Relaxed surfaces of YCu3O4 (Pm-3n)

Miller indices refer to the conventional cell with roughly a = 5.6 Å. A slab's termination, or an adsorbate's site, needn't be the most stable one. Unless it was free, the lattice is the bulk crystal's, which may come from another functional.

A (110) slab with O2H added as an adsorbate (36 Cu, 1 H, 50 O and 12 Y atoms, net moment 0.1 μB), relaxed in r2SCAN with the first 48 atoms held:
99
Lattice="7.9094 0 0 -0.0126 11.1899 0 0 0 26.1976" pbc="T T F"
O 4.116 1.397 6.574
Cu 5.931 1.38 6.567
O 7.751 1.37 6.574
O 4.108 4.164 6.591
Cu 5.923 4.175 6.58
O 7.743 4.195 6.583
O 4.11 6.992 6.574
Cu 5.925 6.975 6.567
O 7.744 6.965 6.574
O 4.102 9.759 6.591
Cu 5.917 9.77 6.58
O 7.736 9.79 6.583
Cu 3.098 2.777 7.319
Cu 0.843 5.583 7.315
Cu 3.092 8.372 7.319
Cu 0.837 11.178 7.315
Y 0.081 2.785 8.24
Y 3.862 5.584 8.245
Y 0.075 8.38 8.24
Y 3.856 11.179 8.245
O 1.967 1.378 8.316
O 1.966 4.186 8.335
O 1.961 6.973 8.316
O 1.96 9.781 8.335
O 5.931 1.397 8.56
O 5.93 4.205 8.584
O 5.924 6.992 8.56
O 5.924 9.8 8.584
Cu 4.948 2.798 9.442
Cu 4.942 8.393 9.442
Cu 6.918 0.003 9.452
Cu 6.912 5.598 9.452
O 0.011 1.387 10.364
Cu 1.98 1.402 10.366
O 3.949 1.412 10.358
O 0 4.183 10.381
Cu 1.968 4.193 10.373
O 3.937 4.208 10.375
O 0.005 6.982 10.364
Cu 1.974 6.997 10.366
O 3.942 7.007 10.358
O -0.006 9.778 10.381
Cu 1.962 9.788 10.373
O 3.931 9.803 10.375
Cu 4.937 0 11.357
Cu 6.915 2.792 11.357
Cu 4.931 5.594 11.357
Cu 6.909 8.387 11.357
O 5.919 6.994 12.229
O 5.935 1.396 12.265
O 5.928 4.191 12.28
Y 7.856 5.595 12.344
Y 3.963 8.389 12.344
O 5.918 9.784 12.263
O 1.996 1.397 12.403
Y 4.011 2.798 12.378
O 1.994 4.198 12.394
O 1.961 6.968 12.382
O 1.956 9.79 12.362
Y 7.859 11.184 12.351
Cu 3.03 0.012 13.338
Cu 0.954 2.796 13.336
Cu 0.917 8.382 13.324
Cu 3.014 5.584 13.363
O 7.74 6.947 14.347
O 4.012 7.005 14.324
O 7.837 1.387 14.414
O 7.813 4.175 14.405
Cu 5.878 6.96 14.383
O 4.026 9.79 14.364
Cu 5.902 9.802 14.4
O 7.774 9.819 14.37
O 4.092 1.426 14.46
Cu 5.959 1.405 14.481
O 4.065 4.225 14.457
Cu 5.933 4.203 14.483
Cu 2.944 8.403 15.25
Cu 0.937 0.004 15.306
Cu 0.91 5.559 15.264
Cu 3.093 2.839 15.383
O 1.844 6.981 16.029
O 2.055 1.386 16.211
Y 0.194 8.385 16.235
O 1.892 9.809 16.191
Y 0.352 2.785 16.282
O 2.027 4.247 16.26
Y 3.707 11.071 16.303
Y 3.714 5.824 16.434
O 4.194 8.084 16.983
Cu 6.082 1.192 18.007
Cu 6.096 3.929 18.029
O 5.036 5.347 18.038
O 4.894 11.035 18.036
O 7.246 2.55 18.102
Cu 6.223 6.714 18.083
O 3.314 7.68 18.1
O 7.189 8.236 18.117
Cu 6.03 9.63 18.067
H 3.952 7.637 18.832

A (110) slab with O2H added as an adsorbate (36 Cu, 1 H, 50 O and 12 Y atoms, net moment 0.2 μB), relaxed in r2SCAN with the first 48 atoms held:
99
Lattice="7.9094 0 0 -0.0126 11.1899 0 0 0 26.1976" pbc="T T F"
O 4.116 1.397 6.574
Cu 5.931 1.38 6.567
O 7.751 1.37 6.574
O 4.108 4.164 6.591
Cu 5.923 4.175 6.58
O 7.743 4.195 6.583
O 4.11 6.992 6.574
Cu 5.925 6.975 6.567
O 7.744 6.965 6.574
O 4.102 9.759 6.591
Cu 5.917 9.77 6.58
O 7.736 9.79 6.583
Cu 3.098 2.777 7.319
Cu 0.843 5.583 7.315
Cu 3.092 8.372 7.319
Cu 0.837 11.178 7.315
Y 0.081 2.785 8.24
Y 3.862 5.584 8.245
Y 0.075 8.38 8.24
Y 3.856 11.179 8.245
O 1.967 1.378 8.316
O 1.966 4.186 8.335
O 1.961 6.973 8.316
O 1.96 9.781 8.335
O 5.931 1.397 8.56
O 5.93 4.205 8.584
O 5.924 6.992 8.56
O 5.924 9.8 8.584
Cu 4.948 2.798 9.442
Cu 4.942 8.393 9.442
Cu 6.918 0.003 9.452
Cu 6.912 5.598 9.452
O 0.011 1.387 10.364
Cu 1.98 1.402 10.366
O 3.949 1.412 10.358
O 0 4.183 10.381
Cu 1.968 4.193 10.373
O 3.937 4.208 10.375
O 0.005 6.982 10.364
Cu 1.974 6.997 10.366
O 3.942 7.007 10.358
O -0.006 9.778 10.381
Cu 1.962 9.788 10.373
O 3.931 9.803 10.375
Cu 4.937 0 11.357
Cu 6.915 2.792 11.357
Cu 4.931 5.594 11.357
Cu 6.909 8.387 11.357
O 5.919 1.402 12.237
O 5.916 4.188 12.264
O 5.924 6.995 12.26
Y 3.982 8.39 12.348
O 5.927 9.785 12.271
Y 7.878 0.014 12.361
O 1.988 1.421 12.404
Y 4 2.796 12.356
O 1.989 4.175 12.401
Y 7.866 5.582 12.377
O 1.978 6.979 12.392
O 1.963 9.781 12.366
Cu 3.037 0.008 13.303
Cu 3.029 5.581 13.328
Cu 0.93 8.385 13.343
Cu 0.935 2.8 13.435
O 7.841 1.329 14.259
O 7.831 4.264 14.269
O 4.088 1.44 14.408
O 4.072 4.182 14.423
O 4.039 7.006 14.392
Cu 5.924 6.991 14.438
O 7.801 6.969 14.436
O 4.054 9.766 14.37
Cu 5.931 9.792 14.417
O 7.807 9.811 14.428
Cu 5.987 1.438 14.454
Cu 5.973 4.174 14.468
Cu 0.907 0.075 15.325
Cu 2.983 2.815 15.297
Cu 2.986 8.393 15.308
Cu 0.878 5.501 15.37
O 2.035 1.381 16.227
O 1.942 6.968 16.224
O 1.973 9.827 16.219
Y 3.735 11.184 16.187
O 2.014 4.202 16.302
Y 3.71 5.623 16.251
Y 0.258 8.419 16.255
Y 1.341 2.728 17.816
Cu 5.972 1.671 17.941
Cu 6.057 4.41 17.947
Cu 5.921 7.261 17.949
O 4.759 0.322 18.038
O 4.904 5.794 17.963
O 7.004 8.697 18.001
Cu 5.904 10.112 18.013
O 7.169 3.007 18.057
H 3.52 1.17 19.024
O 3.115 3.08 18.997
O 2.728 1.683 19.319

A (110) slab (36 Cu, 48 O and 12 Y atoms), relaxed in r2SCAN with the first 48 atoms held:
96
Lattice="7.9094 0 0 -0.0126 11.1899 0 0 0 26.1976" pbc="T T F"
O 4.116 1.397 6.574
Cu 5.931 1.38 6.567
O 7.751 1.37 6.574
O 4.108 4.164 6.591
Cu 5.923 4.175 6.58
O 7.743 4.195 6.583
O 4.11 6.992 6.574
Cu 5.925 6.975 6.567
O 7.744 6.965 6.574
O 4.102 9.759 6.591
Cu 5.917 9.77 6.58
O 7.736 9.79 6.583
Cu 3.098 2.777 7.319
Cu 0.843 5.583 7.315
Cu 3.092 8.372 7.319
Cu 0.837 11.178 7.315
Y 0.081 2.785 8.24
Y 3.862 5.584 8.245
Y 0.075 8.38 8.24
Y 3.856 11.179 8.245
O 1.967 1.378 8.316
O 1.966 4.186 8.335
O 1.961 6.973 8.316
O 1.96 9.781 8.335
O 5.931 1.397 8.56
O 5.93 4.205 8.584
O 5.924 6.992 8.56
O 5.924 9.8 8.584
Cu 4.948 2.798 9.442
Cu 4.942 8.393 9.442
Cu 6.918 0.003 9.452
Cu 6.912 5.598 9.452
O 0.011 1.387 10.364
Cu 1.98 1.402 10.366
O 3.949 1.412 10.358
O 0 4.183 10.381
Cu 1.968 4.193 10.373
O 3.937 4.208 10.375
O 0.005 6.982 10.364
Cu 1.974 6.997 10.366
O 3.942 7.007 10.358
O -0.006 9.778 10.381
Cu 1.962 9.788 10.373
O 3.931 9.803 10.375
Cu 4.937 0 11.357
Cu 6.915 2.792 11.357
Cu 4.931 5.594 11.357
Cu 6.909 8.387 11.357
O 5.931 1.397 12.259
Y 3.987 2.794 12.344
O 5.929 4.189 12.276
Y 7.864 5.593 12.35
O 5.925 6.992 12.259
Y 3.981 8.389 12.344
O 5.923 9.785 12.275
Y 7.857 11.188 12.349
O 1.977 1.393 12.391
O 1.973 4.197 12.373
O 1.973 6.988 12.391
O 1.967 9.791 12.372
Cu 0.928 2.794 13.328
Cu 3.025 5.591 13.316
Cu 0.923 8.39 13.328
Cu 3.018 11.185 13.315
O 4.045 1.406 14.4
Cu 5.92 1.382 14.437
O 7.794 1.367 14.41
O 4.046 4.181 14.404
Cu 5.921 4.19 14.438
O 7.798 4.2 14.409
O 4.039 7 14.403
Cu 5.914 6.978 14.437
O 7.788 6.963 14.41
O 4.04 9.775 14.402
Cu 5.916 9.783 14.439
O 7.792 9.795 14.409
Cu 3.007 2.795 15.322
Cu 0.91 5.581 15.334
Cu 3.001 8.39 15.321
Cu 0.904 11.176 15.335
O 1.964 1.388 16.222
O 1.96 4.193 16.24
O 1.959 6.983 16.221
O 1.954 9.787 16.241
Y 3.674 11.184 16.248
Y 0.245 2.784 16.251
Y 3.682 5.589 16.252
Y 0.239 8.379 16.251
Cu 5.924 1.372 17.988
O 7.046 2.771 18.037
Cu 5.919 4.168 17.987
O 4.795 5.565 18.035
Cu 5.917 6.966 17.993
O 7.036 8.368 18.036
Cu 5.911 9.766 17.987
O 4.787 11.164 18.032

A (110) slab with OH added as an adsorbate (36 Cu, 1 H, 49 O and 12 Y atoms, net moment 0.3 μB), relaxed in r2SCAN with the first 48 atoms held:
98
Lattice="7.9094 0 0 -0.0126 11.1899 0 0 0 26.1976" pbc="T T F"
O 4.116 1.397 6.574
Cu 5.931 1.38 6.567
O 7.751 1.37 6.574
O 4.108 4.164 6.591
Cu 5.923 4.175 6.58
O 7.743 4.195 6.583
O 4.11 6.992 6.574
Cu 5.925 6.975 6.567
O 7.744 6.965 6.574
O 4.102 9.759 6.591
Cu 5.917 9.77 6.58
O 7.736 9.79 6.583
Cu 3.098 2.777 7.319
Cu 0.843 5.583 7.315
Cu 3.092 8.372 7.319
Cu 0.837 11.178 7.315
Y 0.081 2.785 8.24
Y 3.862 5.584 8.245
Y 0.075 8.38 8.24
Y 3.856 11.179 8.245
O 1.967 1.378 8.316
O 1.966 4.186 8.335
O 1.961 6.973 8.316
O 1.96 9.781 8.335
O 5.931 1.397 8.56
O 5.93 4.205 8.584
O 5.924 6.992 8.56
O 5.924 9.8 8.584
Cu 4.948 2.798 9.442
Cu 4.942 8.393 9.442
Cu 6.918 0.003 9.452
Cu 6.912 5.598 9.452
O 0.011 1.387 10.364
Cu 1.98 1.402 10.366
O 3.949 1.412 10.358
O 0 4.183 10.381
Cu 1.968 4.193 10.373
O 3.937 4.208 10.375
O 0.005 6.982 10.364
Cu 1.974 6.997 10.366
O 3.942 7.007 10.358
O -0.006 9.778 10.381
Cu 1.962 9.788 10.373
O 3.931 9.803 10.375
Cu 4.937 0 11.357
Cu 6.915 2.792 11.357
Cu 4.931 5.594 11.357
Cu 6.909 8.387 11.357
O 5.9 1.407 12.223
Y 7.862 0.003 12.345
Y 3.997 2.796 12.341
O 5.927 4.19 12.265
O 5.934 6.991 12.257
O 5.915 9.784 12.279
O 1.997 1.408 12.418
O 1.985 4.17 12.393
Y 7.884 5.573 12.376
O 1.982 6.995 12.386
Y 3.988 8.412 12.357
O 1.981 9.801 12.386
Cu 3.044 5.608 13.302
Cu 0.94 8.396 13.336
Cu 3.028 0.031 13.384
Cu 0.925 2.781 13.434
O 7.766 1.305 14.204
O 7.865 4.258 14.296
O 4.097 4.23 14.397
Cu 6.003 4.173 14.444
Cu 5.967 7.033 14.411
O 7.844 6.961 14.423
O 4.087 7.092 14.381
O 7.782 9.779 14.416
Cu 5.936 1.422 14.463
O 4.062 1.46 14.459
Cu 5.903 9.82 14.473
O 4.029 9.86 14.455
Cu 2.963 2.885 15.227
Cu 0.829 0.06 15.277
Cu 3.024 8.472 15.335
Cu 0.937 5.515 15.371
O 1.85 1.499 15.987
Y 3.799 5.655 16.191
O 2.034 7.003 16.203
Y 0.303 8.359 16.251
O 1.925 9.881 16.256
Y 3.613 0.135 16.422
O 2.088 4.257 16.377
Y 1.384 2.677 17.7
O 5.12 10.892 17.842
Cu 6.26 1.1 17.923
Cu 6.094 3.893 17.949
O 4.924 5.26 17.932
Cu 6.099 6.627 17.977
Cu 6.105 9.424 17.966
O 7.219 8.018 18.097
O 7.282 2.555 18.182
O 2.986 1.381 18.363
H 3.571 1.125 19.079

A (110) slab with OH added as an adsorbate (36 Cu, 1 H, 49 O and 12 Y atoms, net moment 1.3 μB), relaxed in r2SCAN with the first 48 atoms held:
98
Lattice="7.9094 0 0 -0.0126 11.1899 0 0 0 26.1976" pbc="T T F"
Cu 5.926 1.397 5.699
O 7.047 2.797 5.653
Cu 5.923 4.195 5.703
O 4.799 5.592 5.652
Cu 5.92 6.992 5.7
O 7.039 8.392 5.653
Cu 5.916 9.79 5.703
O 4.792 11.187 5.652
Y 3.694 0.003 7.438
Y 0.245 2.794 7.441
O 1.963 4.2 7.438
Y 3.687 5.598 7.438
Y 0.239 8.389 7.442
O 1.957 9.795 7.438
O 1.968 1.396 7.461
O 1.962 6.991 7.461
Cu 3.008 2.804 8.359
Cu 0.92 5.59 8.354
Cu 3.001 8.399 8.359
Cu 0.914 11.185 8.354
O 4.035 1.416 9.285
Cu 5.925 1.394 9.261
O 7.814 1.379 9.283
O 4.037 4.186 9.277
Cu 5.923 4.198 9.253
O 7.81 4.21 9.277
O 4.028 7.011 9.285
Cu 5.918 6.989 9.261
O 7.808 6.974 9.283
O 4.03 9.781 9.277
Cu 5.917 9.793 9.253
O 7.804 9.805 9.277
Cu 2.972 0 10.358
Cu 0.988 2.803 10.358
Cu 2.966 5.595 10.358
Cu 0.982 8.398 10.358
Y 0 0 11.349
O 1.977 1.4 11.349
Y 3.952 2.797 11.349
O 1.974 4.201 11.332
O 5.926 4.195 11.349
Y -0.006 5.595 11.349
O 1.971 6.995 11.349
Y 3.945 8.392 11.349
O 1.967 9.796 11.332
O 5.92 9.79 11.349
O 5.929 1.394 11.366
O 5.923 6.989 11.366
Cu 6.914 2.797 12.341
Cu 4.929 5.589 12.338
Cu 6.9 8.394 12.337
Cu 4.925 11.18 12.342
O 0.045 1.388 13.265
O 3.934 1.424 13.268
O 0.03 4.219 13.254
Cu 1.97 4.206 13.349
O 3.903 4.179 13.259
O 0.026 6.99 13.258
O 3.913 7.021 13.27
O 0.008 9.809 13.253
O 3.888 9.775 13.264
Cu 1.992 1.396 13.361
Cu 1.968 7.008 13.355
Cu 1.95 9.799 13.355
Cu 6.927 0.014 14.221
Cu 4.941 2.797 14.222
Cu 6.923 5.615 14.218
Cu 4.923 8.394 14.237
O 5.944 1.413 15.114
O 5.937 4.208 15.072
O 5.898 6.971 15.132
O 5.901 9.82 15.096
O 1.994 1.39 15.378
Y 0.095 2.795 15.437
O 1.984 4.2 15.355
Y 3.888 5.595 15.419
O 1.953 7.005 15.367
Y 0.008 8.412 15.435
O 1.957 9.772 15.367
Y 3.891 11.178 15.43
Cu 0.856 5.602 16.346
Cu 3.018 8.385 16.326
Cu 0.868 0.005 16.371
Cu 3.12 2.785 16.362
O 4.02 7.028 17.044
O 4.011 9.74 17.05
O 4.144 1.4 17.098
Cu 5.957 1.399 17.098
O 7.774 1.402 17.104
O 4.132 4.183 17.077
Cu 5.943 4.186 17.073
O 7.76 4.211 17.076
O 7.735 6.963 17.056
O 7.723 9.834 17.065
Cu 5.883 7.103 17.177
Cu 5.872 9.666 17.207
O 5.957 8.358 18.634
H 6.883 8.355 18.917
